Relaxed surfaces of MnC3Th2Y (P4/mmm)

Miller indices refer to the conventional cell with roughly a = 3.7 Å, c = 8.9 Å. A slab's termination, or an adsorbate's site, needn't be the most stable one. Unless it was free, the lattice is the bulk crystal's, which may come from another functional.

A (110) slab (24 C, 8 Mn, 16 Th and 8 Y atoms), relaxed in r2SCAN:
56
Lattice="5.3209 0 0 0 17.9622 0 0 0 23.6013" pbc="T T F"
Th 0 2.12 7.841
Th 0 6.861 7.841
Th 0 11.101 7.841
Th 0 15.842 7.841
Mn 2.66 0 7.951
C 2.66 1.982 7.997
C 0 4.491 7.972
Y 2.66 4.491 8.027
C 2.66 6.999 7.997
Mn 2.66 8.981 7.951
C 2.66 10.963 7.997
C 0 13.472 7.972
Y 2.66 13.472 8.027
C 2.66 15.98 7.997
Mn 0 0 10.294
C 0 1.992 10.316
C 0 6.989 10.316
Mn 0 8.981 10.294
C 0 10.973 10.316
C 0 15.97 10.316
Th 2.66 1.993 10.504
Y 0 4.491 10.508
C 2.66 4.491 10.489
Th 2.66 6.988 10.504
Th 2.66 10.974 10.504
Y 0 13.472 10.508
C 2.66 13.472 10.489
Th 2.66 15.969 10.504
Th 0 1.993 13.097
C 0 4.491 13.113
Y 2.66 4.491 13.093
Th 0 6.988 13.097
Th 0 10.974 13.097
C 0 13.472 13.113
Y 2.66 13.472 13.093
Th 0 15.969 13.097
Mn 2.66 0 13.307
C 2.66 1.992 13.285
C 2.66 6.989 13.285
Mn 2.66 8.981 13.307
C 2.66 10.973 13.285
C 2.66 15.97 13.285
C 0 1.982 15.605
Y 0 4.491 15.575
C 2.66 4.491 15.629
C 0 6.999 15.605
C 0 10.963 15.605
Y 0 13.472 15.575
C 2.66 13.472 15.629
C 0 15.98 15.605
Mn 0 0 15.65
Mn 0 8.981 15.65
Th 2.66 2.12 15.761
Th 2.66 6.861 15.761
Th 2.66 11.101 15.761
Th 2.66 15.842 15.761

A (101) slab (36 C, 12 Mn, 24 Th and 12 Y atoms), relaxed in r2SCAN:
84
Lattice="7.5248 0 0 0 19.4747 0 0 0 26.0306" pbc="T T F"
Y 0 5.68 8.137
Y 0 15.417 8.137
Th 1.848 2.734 8.675
Th 5.676 2.734 8.675
Th 1.848 12.471 8.676
Th 5.677 12.471 8.676
C 0 7.76 9.106
C 0 17.497 9.106
Mn 0 9.669 9.428
Mn 0 19.407 9.427
Mn 3.762 0.212 9.507
Mn 3.762 9.948 9.507
C 1.708 4.831 9.588
C 5.817 4.831 9.588
C 1.708 14.569 9.588
C 5.817 14.569 9.588
C 0 1.929 10.04
C 3.762 2.08 10.025
C 0 11.666 10.04
C 3.762 11.817 10.024
Th 1.852 7.171 10.575
Th 5.672 7.171 10.575
Th 1.852 16.909 10.575
Th 5.672 16.909 10.575
C 3.762 8.97 11.067
C 3.762 18.708 11.066
Y 0 4.131 11.377
Y 3.762 4.165 11.361
Y 0 13.868 11.377
Y 3.762 13.902 11.361
Th 1.887 1.056 12.02
Th 5.638 1.056 12.02
Th 1.887 10.794 12.02
Th 5.638 10.794 12.02
C 0 6.477 12.199
C 0 16.215 12.2
C 3.762 6.357 12.41
C 3.762 16.094 12.41
Mn 3.762 8.306 12.911
Mn 3.762 18.043 12.911
C 1.881 3.415 13.015
C 5.644 3.415 13.015
C 1.881 13.152 13.015
C 5.644 13.152 13.015
Mn 0 8.262 13.12
Mn 0 17.999 13.12
C 0 0.473 13.621
C 0 10.21 13.621
C 3.762 0.353 13.831
C 3.762 10.09 13.831
Th 1.875 5.774 14.01
Th 5.65 5.774 14.01
Th 1.875 15.511 14.01
Th 5.65 15.511 14.01
Y 0 2.665 14.67
Y 3.762 2.699 14.653
Y 0 12.402 14.67
Y 3.762 12.437 14.653
C 0 7.597 14.964
C 0 17.334 14.965
Th 1.91 9.396 15.455
Th 5.615 9.396 15.455
Th 1.91 19.133 15.455
Th 5.615 19.133 15.455
C 0 4.75 16.007
C 3.762 4.901 15.99
C 0 14.487 16.006
C 3.762 14.638 15.991
C 2.055 1.998 16.442
C 5.47 1.998 16.442
C 2.055 11.736 16.443
C 5.47 11.736 16.443
Mn 0 6.619 16.523
Mn 0 16.356 16.523
Mn 3.762 6.898 16.603
Mn 3.762 16.635 16.603
C 3.762 8.807 16.925
C 3.762 18.544 16.925
Th 1.914 4.096 17.355
Th 5.611 4.096 17.355
Th 1.914 13.833 17.355
Th 5.611 13.833 17.355
Y 3.762 1.15 17.894
Y 3.762 10.887 17.894

A (211) slab (42 C, 14 Mn, 28 Th and 14 Y atoms, net moment 2 μB), relaxed in r2SCAN:
98
Lattice="8.413 0 0 1.6826 18.2747 0 0 0 27.1968" pbc="T T F"
Y 1.814 13.66 8.006
Th 7.786 7.118 8.336
Th 4.227 16.317 8.257
C 1.979 11.392 8.516
Mn 4.881 0.082 8.65
Mn 1.698 9.476 8.743
C 4.094 14.028 8.73
C 7.848 4.956 9.009
C 6.507 16.512 8.996
Th 7.757 2.62 9.191
C 1.567 7.505 9.167
Th 4.276 11.603 9.159
Y 6.646 14.158 9.641
C 6.04 0.834 9.839
Y 1.718 5.069 9.802
Th 9.142 16.784 9.816
Th 4.165 7.504 9.909
C 9.175 14.273 10.035
C 6.595 11.706 10.117
Mn 1.753 0.642 10.208
C 1.603 2.622 10.152
Mn 6.725 9.748 10.31
C 6.757 7.745 10.431
C 3.325 16.884 10.419
C 4.14 5.222 10.502
Th 9.181 11.822 10.695
Th 4.165 2.781 10.773
Y 3.316 14.479 11.14
Y 6.752 5.34 11.215
C 3.377 12.016 11.531
Th 5.822 17.114 11.5
C 6.823 2.925 11.594
Th 0.838 7.94 11.588
Mn 6.642 0.944 11.681
Mn 3.393 10.045 11.86
C 5.863 14.637 11.891
C 0.865 5.497 12.111
C 3.45 8.07 12.178
C 8.462 17.253 12.153
Th 5.855 12.175 12.446
Th 0.846 3.011 12.522
Y 8.393 14.799 12.75
Y 3.41 5.643 12.862
Th 2.485 17.428 13.111
C 3.466 3.193 13.216
Th 5.899 8.267 13.213
C 8.44 12.31 13.202
C 2.478 14.937 13.497
Mn 3.365 1.239 13.598
Mn 8.413 10.377 13.598
C 5.935 5.817 13.7
C 8.386 8.443 13.995
Th 2.514 12.487 13.984
C 4.947 17.56 13.981
Th 5.928 3.325 14.086
Y 5.003 15.111 14.334
Y 8.433 5.954 14.446
Th 7.567 17.743 14.675
Th 2.558 8.579 14.751
C 8.364 3.5 15.044
C 4.963 12.684 15.019
C 7.548 15.256 15.086
C 2.55 6.117 15.306
Mn 5.02 10.709 15.337
Mn 8.502 1.535 15.516
Th 7.575 12.814 15.609
C 10.003 17.828 15.603
Th 2.591 3.64 15.696
C 5.036 8.737 15.666
Y 1.661 15.413 15.982
Y 5.097 6.274 16.057
Th 4.248 17.972 16.424
Th 7.645 8.931 16.502
C 4.273 15.532 16.694
C 5.088 3.869 16.778
C 1.656 13.008 16.766
Mn 1.688 11.005 16.887
Mn 4.978 1.836 16.988
C 6.81 18.131 17.045
C 1.818 9.048 17.08
C 7.651 6.48 17.161
Th 4.248 13.249 17.288
C 0.69 1.645 17.358
Th 7.684 3.969 17.381
Y 6.695 15.684 17.395
Y 1.767 6.595 17.555
Th 4.137 9.151 18.038
C 6.846 13.248 18.03
Th 9.069 18.134 18.006
C 1.906 4.241 18.2
C 8.978 15.798 18.188
Mn 1.849 2.397 18.547
C 4.319 6.726 18.466
Mn 6.715 11.277 18.453
C 6.434 9.362 18.681
Th 4.186 4.437 18.94
Th 9.04 13.636 18.861
Y 6.599 7.093 19.191
